Relaxed structures from a DFT study of O on N's site next to P on Si's site in Si3N4 (P63/m); on the N site with 3 Si at a mean 1.73 Å

They can include metastable forms, forms that only their symmetry keeps from distorting, and reference structures, such as a clean host or a free molecule. Many lattices were held, and may come from another functional. Learned potentials proposed many of the starting structures, and made any amorphous part.

A supercell with the defect (95 N, 1 O, 1 P and 71 Si atoms, charge +1, net moment 1 μB), relaxed in HSE06:
168
Lattice="0 -13.173 0 11.4082 -6.5865 0 -3.8027 6.5865 11.6245" pbc="T T T"
N 8.661 -15.38 0.726
Si 10.056 -14.318 0.727
P 6.36 -14.146 0.726
N 5.227 -12.952 0.725
N 1.359 -11.221 0.727
N 8.972 -11.206 0.727
Si -0.218 -10.502 0.727
Si 7.393 -10.488 0.726
N 0.007 -8.788 0.729
N 4.818 -8.763 0.727
N 7.597 -8.777 0.723
Si 1.594 -8.103 0.73
Si 9.193 -8.113 0.723
Si 6.217 -7.739 0.725
N 1.394 -6.382 0.728
N 9.013 -6.386 0.725
N 5.167 -4.576 0.725
Si 3.564 -3.918 0.726
O 3.616 -2.271 0.727
N 0.963 -2.154 0.726
Si 2.385 -1.178 0.727
N 6.338 -15.031 2.131
N 10.375 -17.577 2.182
Si 7.899 -15.899 2.201
N 2.415 -13.393 2.166
N 9.992 -13.381 2.182
Si 5.166 -11.967 2.211
Si 2.197 -11.668 2.175
Si 9.811 -11.652 2.182
N 3.784 -10.971 2.162
N 6.586 -10.993 2.181
Si 4.006 -9.248 2.179
N 10.016 -8.563 2.183
N 2.426 -8.55 2.184
N 6.181 -6.787 2.175
Si 1.372 -5.436 2.184
Si 8.988 -5.448 2.183
Si 5.997 -5.065 2.172
N -0.007 -4.393 2.183
N 2.783 -4.426 2.182
N 7.598 -4.404 2.179
Si 0.193 -2.676 2.183
N 8.662 -15.371 3.645
Si 5.39 -14.666 3.596
Si 10.049 -14.325 3.642
N 5.205 -12.951 3.623
N 1.369 -11.219 3.628
N 8.977 -11.206 3.637
Si -0.213 -10.501 3.636
Si 7.397 -10.493 3.64
N 0.01 -8.786 3.637
N 4.817 -8.764 3.631
N 7.597 -8.778 3.633
Si 1.596 -8.106 3.644
Si 9.191 -8.109 3.637
Si 6.218 -7.737 3.631
N 1.403 -6.383 3.637
N 9.013 -6.383 3.637
N 5.189 -4.596 3.627
Si 3.593 -3.915 3.627
N 1.02 -2.177 3.628
N 3.82 -2.197 3.577
Si 2.426 -1.161 3.623
N 6.237 -1.957 5.044
Si 5.184 -12.012 5.092
Si 2.211 -11.659 5.082
N 3.801 -10.978 5.077
N 6.587 -10.997 5.087
Si 4.012 -9.261 5.087
N 2.428 -8.557 5.1
N -1.403 -6.792 5.091
N 6.19 -6.788 5.082
Si 1.382 -5.431 5.087
Si 8.989 -5.432 5.09
Si -1.59 -5.065 5.09
Si 6.017 -5.062 5.084
N 0.002 -4.39 5.089
N 2.787 -4.409 5.079
N 7.608 -4.388 5.085
Si 0.212 -2.673 5.086
Si 7.823 -2.675 5.089
N -1.376 -1.972 5.086
N 2.403 -0.212 5.077
N -1.016 2.174 5.09
N 8.624 -15.342 6.54
N 5.214 -12.97 6.532
N 1.379 -11.205 6.537
N 8.981 -11.209 6.544
Si -0.207 -10.501 6.542
Si 7.397 -10.498 6.541
N 4.82 -8.759 6.538
N 7.605 -8.781 6.538
Si 9.198 -8.106 6.54
Si -1.376 -7.742 6.545
Si 6.225 -7.739 6.535
N 1.415 -6.382 6.542
N 9.016 -6.38 6.541
N 5.181 -4.612 6.535
Si 3.595 -3.911 6.532
N 1.021 -2.175 6.538
N 3.807 -2.195 6.519
Si 5.399 -1.522 6.517
Si 2.424 -1.155 6.535
N 0.005 -8.784 6.558
Si 1.596 -8.108 6.559
Si 5.187 -12.021 7.987
N 3.806 -10.977 7.988
N 6.589 -11.001 7.991
Si 4.02 -9.263 7.989
N 2.434 -8.545 8.032
N -1.397 -6.799 8.003
N 6.197 -6.789 7.989
Si 1.381 -5.425 7.983
Si -1.592 -5.072 7.996
Si 6.016 -5.062 7.989
N -0.001 -4.391 8
N 2.785 -4.409 7.986
N 7.607 -4.388 7.992
Si 0.21 -2.673 7.99
Si 7.817 -2.672 7.991
N -1.373 -1.97 7.992
N 6.229 -1.971 7.977
N 2.39 -0.205 7.99
Si -2.421 1.156 7.993
Si 2.215 1.521 7.989
N -1.015 2.178 7.997
Si 7.393 -10.5 9.444
N 4.858 -8.786 9.432
N 7.615 -8.786 9.447
Si 6.245 -7.738 9.438
N 5.174 -4.617 9.443
Si 3.594 -3.906 9.435
N 1.015 -2.178 9.447
N 3.795 -2.192 9.436
Si -2.206 -1.518 9.443
Si 5.388 -1.524 9.43
Si 2.415 -1.152 9.442
N -2.401 0.205 9.444
N 5.211 0.202 9.438
N 1.386 1.988 9.446
Si -0.209 2.671 9.449
N -2.783 4.412 9.448
N 0.017 -8.784 9.501
Si 1.588 -8.08 9.48
Si -1.376 -7.747 9.456
N 1.404 -6.364 9.452
N -2.434 -4.633 9.452
Si 5.185 -12.036 10.893
N 3.795 -10.992 10.896
N 6.572 -10.991 10.897
Si 4.096 -9.313 10.876
N 2.535 -8.445 10.945
N -1.387 -6.806 10.913
N 6.189 -6.794 10.897
Si 1.363 -5.381 10.864
Si -1.605 -5.081 10.903
Si 6.008 -5.064 10.896
N -0.018 -4.384 10.915
N 2.784 -4.407 10.894
N 7.599 -4.392 10.898
Si 0.203 -2.661 10.9
Si 7.798 -2.676 10.893
N -1.377 -1.963 10.901
N 6.213 -1.977 10.886
N 2.379 -0.201 10.899
Si -2.431 1.151 10.897
Si 2.194 1.521 10.902
N -1.02 2.16 10.894
